Relaxed structures: Pmc21 AlInN2(110) [wurtzite (10-10)] on P42/mnm MgH2(101)

2 cells of AlInN2(110) on 3 of MgH2(101), with [001] along [10-1]; the film is strained by +1.0% and +0.1% in the plane and −0.3% along its normal. The learned potential PET-MAD placed the film on the substrate, for up to three pairs of terminations. DFT then relaxed up to 6 Å on each side of the interface, with the rest of the substrate held and the rest of the film rigid, and the same atoms of each slab alone.

The interface (28 Al, 96 H, 28 In, 48 Mg and 56 N atoms), relaxed in r2SCAN+rVV10:
256
Lattice="0 5.3745 0 -13.4026 0 0 0 0 51.84" pbc="T T F"
H -12.558 2.51 6.665
H -8.09 2.51 6.665
H -3.623 2.51 6.665
H -12.015 5.19 6.667
H -7.548 5.19 6.667
H -3.08 5.19 6.667
Mg -13.222 0.994 7.484
Mg -8.755 0.994 7.484
Mg -4.287 0.994 7.484
Mg -11.344 3.679 7.485
Mg -6.877 3.679 7.485
Mg -2.409 3.679 7.485
H -10.325 2.025 8.134
H -5.858 2.025 8.134
H -1.39 2.025 8.134
H -9.779 4.713 8.134
H -5.312 4.713 8.134
H -0.844 4.713 8.134
H -12.537 0.812 9.242
H -8.069 0.812 9.242
H -3.602 0.812 9.242
H -12.029 3.503 9.245
H -7.561 3.503 9.245
H -3.094 3.503 9.245
Mg -11.136 1.924 9.923
Mg -6.668 1.924 9.923
Mg -2.201 1.924 9.923
Mg -8.967 4.611 9.923
Mg -4.5 4.611 9.923
Mg -0.032 4.611 9.923
H -10.316 0.348 10.679
H -5.849 0.348 10.679
H -1.381 0.348 10.679
H -9.793 3.038 10.683
H -5.326 3.038 10.683
H -0.858 3.038 10.683
H -12.014 1.826 11.667
H -7.546 1.826 11.667
H -3.078 1.826 11.667
H -12.555 4.51 11.663
H -8.087 4.51 11.663
H -3.619 4.51 11.663
Mg -11.169 0.242 12.407
Mg -6.701 0.242 12.407
Mg -2.234 0.242 12.407
Mg -8.935 2.93 12.407
Mg -4.468 2.93 12.407
Mg 0 2.93 12.407
H -9.807 1.375 13.164
H -5.34 1.375 13.164
H -0.872 1.375 13.164
H -10.297 4.062 13.164
H -5.829 4.062 13.164
H -1.362 4.062 13.164
H -12.041 0.137 14.133
H -7.573 0.137 14.133
H -3.106 0.137 14.133
H -12.531 2.824 14.133
H -8.063 2.824 14.133
H -3.595 2.824 14.133
Mg -8.935 1.269 14.89
Mg -4.468 1.269 14.89
Mg 0 1.269 14.89
Mg -11.169 3.956 14.89
Mg -6.701 3.956 14.89
Mg -2.234 3.956 14.89
H -10.297 2.401 15.647
H -5.829 2.401 15.647
H -1.362 2.401 15.647
H -9.807 5.088 15.647
H -5.34 5.088 15.647
H -0.872 5.088 15.647
H -12.531 1.163 16.617
H -8.063 1.163 16.617
H -3.595 1.163 16.617
H -12.041 3.851 16.617
H -7.573 3.851 16.617
H -3.106 3.851 16.617
Mg -11.169 2.295 17.374
Mg -6.701 2.295 17.374
Mg -2.234 2.295 17.374
Mg -8.935 4.983 17.374
Mg -4.468 4.983 17.374
Mg 0 4.983 17.374
H -10.297 0.74 18.131
H -5.829 0.74 18.131
H -1.362 0.74 18.131
H -9.807 3.427 18.131
H -5.34 3.427 18.131
H -0.872 3.427 18.131
H -12.041 2.19 19.1
H -7.573 2.19 19.1
H -3.106 2.19 19.1
H -12.531 4.877 19.1
H -8.063 4.877 19.1
H -3.595 4.877 19.1
Mg -11.169 0.634 19.857
Mg -6.701 0.634 19.857
Mg -2.234 0.634 19.857
Mg -8.935 3.322 19.857
Mg -4.468 3.322 19.857
Mg 0 3.322 19.857
H -5.297 1.734 20.47
H -9.841 1.793 20.616
H -5.794 4.495 20.591
H -1.323 4.469 20.599
H -0.89 1.765 20.686
H -10.291 4.474 20.676
H -3.095 0.381 21.527
H -7.73 0.48 21.538
H -3.454 3.13 21.474
H -12.115 0.475 21.611
H -7.99 3.143 21.642
H -12.596 3.214 21.701
Mg -4.362 1.54 22.074
Mg -2.16 4.297 22.299
Mg -6.7 4.394 22.28
Mg -9.116 1.655 22.422
Mg -13.319 1.6 22.521
Mg -11.223 4.308 22.51
H -5.548 2.927 22.62
H -5.634 0.43 22.951
H -1.384 2.737 23.083
H -10.199 2.949 23.109
H -0.935 0.039 23.232
H -10.221 0.372 23.261
H -3.839 1.6 23.845
Mg -6.245 2.083 24.033
H -7.95 1.368 24.07
H -3.217 4.28 24.09
H -6.854 3.903 24.295
H -12.687 1.447 24.459
H -12.111 4.443 24.5
Mg -2.401 2.56 24.606
Mg -10.807 0.428 25.188
Mg -0.373 5.357 25.189
Mg -4.005 0.313 25.31
H -9.252 4.769 25.278
H -5.85 0.923 25.36
H -2.144 0.874 25.361
Mg -7.543 5.265 25.377
H -10.334 2.325 25.568
H -4.032 2.581 25.692
H -1.048 3.137 25.738
In -10.787 3.207 27.051
N -0.496 5.115 27.264
N -10.943 5.33 27.27
N -4.185 5.333 27.336
In -4.092 3.205 27.365
Al -0.706 3.291 27.417
N -7.255 5.035 27.376
Al -7.431 3.289 27.794
N -12.572 2.419 28.017
Al -12.474 0.523 28.166
In -9.102 0.475 28.18
Al -5.771 0.476 28.206
In -2.263 0.506 28.156
N -5.901 2.369 28.151
N -9.044 2.652 28.348
N -2.25 2.683 28.336
In -12.431 3.215 30.031
N -12.539 0.027 30.051
N -5.835 5.373 30.086
Al -9.081 3.207 30.19
In -5.718 3.195 30.186
Al -2.297 3.221 30.165
N -8.903 5.087 30.199
N -2.172 5.104 30.184
Al -7.425 0.513 31.045
Al -0.697 0.529 31.042
N -7.545 2.404 30.961
N -0.797 2.418 30.959
In -10.694 0.512 31.072
In -3.95 0.504 31.063
N -10.639 2.699 31.141
N -3.88 2.694 31.14
N -7.468 0.005 32.901
N -0.767 0.005 32.901
In -7.393 3.194 32.94
In -0.692 3.194 32.94
Al -10.674 3.232 32.987
Al -3.973 3.232 32.987
N -10.559 5.117 33.063
N -3.858 5.117 33.063
N -9.184 2.407 33.809
N -2.483 2.407 33.809
In -12.335 0.535 33.936
Al -9.054 0.521 33.888
In -5.633 0.535 33.936
Al -2.353 0.521 33.888
N -12.254 2.721 33.975
N -5.552 2.721 33.975
N -9.114 0.005 35.747
N -2.413 0.005 35.747
Al -12.32 3.232 35.833
In -9.039 3.194 35.786
Al -5.619 3.232 35.833
In -2.338 3.194 35.786
N -12.205 5.117 35.909
N -5.504 5.117 35.909
Al -10.7 0.521 36.735
Al -3.999 0.521 36.735
N -10.831 2.407 36.655
N -4.129 2.407 36.655
In -7.28 0.535 36.782
In -0.578 0.535 36.782
N -7.199 2.721 36.822
N -0.497 2.721 36.822
N -10.761 0.005 38.594
N -4.059 0.005 38.594
In -10.685 3.194 38.633
In -3.984 3.194 38.633
Al -7.265 3.232 38.68
Al -0.564 3.232 38.68
N -7.15 5.117 38.756
N -0.449 5.117 38.756
N -12.476 2.407 39.502
N -5.775 2.407 39.502
Al -12.346 0.521 39.581
In -8.926 0.535 39.629
Al -5.645 0.521 39.581
In -2.224 0.535 39.629
N -8.845 2.721 39.668
N -2.143 2.721 39.668
N -12.417 5.371 41.437
N -5.716 5.371 41.437
In -12.345 3.179 41.503
Al -8.902 3.209 41.523
In -5.644 3.179 41.503
Al -2.2 3.209 41.523
N -8.793 5.102 41.605
N -2.092 5.102 41.605
In -10.588 0.524 42.418
Al -7.286 0.536 42.382
In -3.887 0.524 42.418
Al -0.585 0.536 42.382
N -7.427 2.408 42.365
N -0.726 2.408 42.365
N -10.48 2.703 42.48
N -3.779 2.703 42.48
N -7.34 5.329 44.258
N -0.639 5.329 44.258
Al -10.54 3.162 44.404
In -7.332 3.158 44.43
Al -3.839 3.162 44.404
In -0.631 3.158 44.43
N -10.44 5.059 44.483
N -3.739 5.059 44.483
Al -8.931 0.632 44.904
Al -2.23 0.632 44.904
In -12.213 0.609 45.164
In -5.512 0.609 45.164
N -9.093 2.361 45.206
N -2.391 2.361 45.206
N -12.144 2.652 45.173
N -5.443 2.652 45.173

The strained slab of Pmc21 AlInN2(110) [wurtzite (10-10)] alone (28 Al, 28 In and 56 N atoms), relaxed in r2SCAN+rVV10:
112
Lattice="0 5.3745 0 -13.4026 0 0 0 0 32" pbc="T T F"
In -10.796 3.301 7.11
In -4.095 3.301 7.11
N -7.207 5.044 7.063
N -0.506 5.044 7.063
N -10.858 5.345 7.116
N -4.157 5.345 7.116
Al -7.376 3.318 7.376
Al -0.675 3.318 7.376
In -8.966 0.475 7.847
In -2.264 0.475 7.847
N -12.565 2.37 7.803
N -5.864 2.37 7.802
Al -12.467 0.471 7.871
Al -5.765 0.472 7.871
N -8.971 2.645 8.026
N -2.27 2.645 8.026
N -12.53 0.012 9.802
N -5.828 0.012 9.802
In -12.425 3.212 9.858
Al -9.028 3.22 9.898
In -5.723 3.211 9.858
Al -2.326 3.219 9.898
N -8.874 5.088 9.92
N -2.173 5.087 9.92
N -7.52 2.402 10.671
N -0.818 2.402 10.671
In -10.659 0.498 10.769
Al -7.403 0.51 10.759
In -3.957 0.498 10.769
Al -0.702 0.51 10.759
N -10.596 2.69 10.852
N -3.895 2.691 10.852
N -7.458 0.003 12.617
N -0.756 0.003 12.617
Al -10.664 3.229 12.703
In -7.382 3.192 12.656
Al -3.962 3.229 12.703
In -0.681 3.192 12.656
N -10.549 5.115 12.779
N -3.847 5.115 12.779
N -9.174 2.405 13.525
N -2.472 2.405 13.525
Al -9.043 0.519 13.604
Al -2.342 0.519 13.604
In -12.324 0.533 13.652
In -5.623 0.533 13.652
N -12.243 2.719 13.691
N -5.542 2.719 13.691
N -9.104 0.003 15.463
N -2.402 0.003 15.463
Al -12.31 3.229 15.549
In -9.028 3.192 15.502
Al -5.608 3.229 15.549
In -2.327 3.192 15.502
N -12.195 5.115 15.626
N -5.493 5.115 15.626
N -10.82 2.405 16.371
N -4.119 2.405 16.371
Al -10.69 0.519 16.451
In -7.269 0.533 16.498
Al -3.988 0.519 16.451
In -0.568 0.533 16.498
N -7.188 2.719 16.538
N -0.486 2.719 16.538
N -10.75 0.003 18.31
N -4.048 0.003 18.31
In -10.675 3.192 18.349
In -3.973 3.192 18.349
Al -7.254 3.229 18.396
Al -0.553 3.229 18.396
N -7.139 5.115 18.472
N -0.438 5.115 18.472
N -12.466 2.405 19.218
N -5.764 2.405 19.218
Al -12.336 0.519 19.297
In -8.915 0.533 19.345
Al -5.634 0.519 19.297
In -2.214 0.533 19.345
N -8.834 2.719 19.384
N -2.132 2.719 19.384
In -12.334 3.177 21.22
Al -8.891 3.207 21.239
In -5.633 3.177 21.22
Al -2.19 3.207 21.239
N -12.406 5.369 21.153
N -5.705 5.369 21.153
N -8.782 5.099 21.321
N -2.081 5.099 21.321
In -10.577 0.522 22.134
Al -7.275 0.533 22.098
In -3.876 0.522 22.134
Al -0.574 0.533 22.098
N -7.416 2.406 22.082
N -0.715 2.406 22.082
N -10.47 2.701 22.196
N -3.768 2.701 22.196
N -7.329 5.327 23.974
N -0.628 5.327 23.974
Al -10.529 3.159 24.12
In -7.321 3.156 24.146
Al -3.828 3.159 24.12
In -0.62 3.156 24.146
N -10.43 5.057 24.199
N -3.728 5.057 24.199
Al -8.921 0.629 24.62
Al -2.22 0.629 24.62
In -12.203 0.607 24.88
In -5.502 0.607 24.88
N -9.082 2.359 24.922
N -2.381 2.359 24.922
N -12.134 2.649 24.889
N -5.432 2.649 24.889
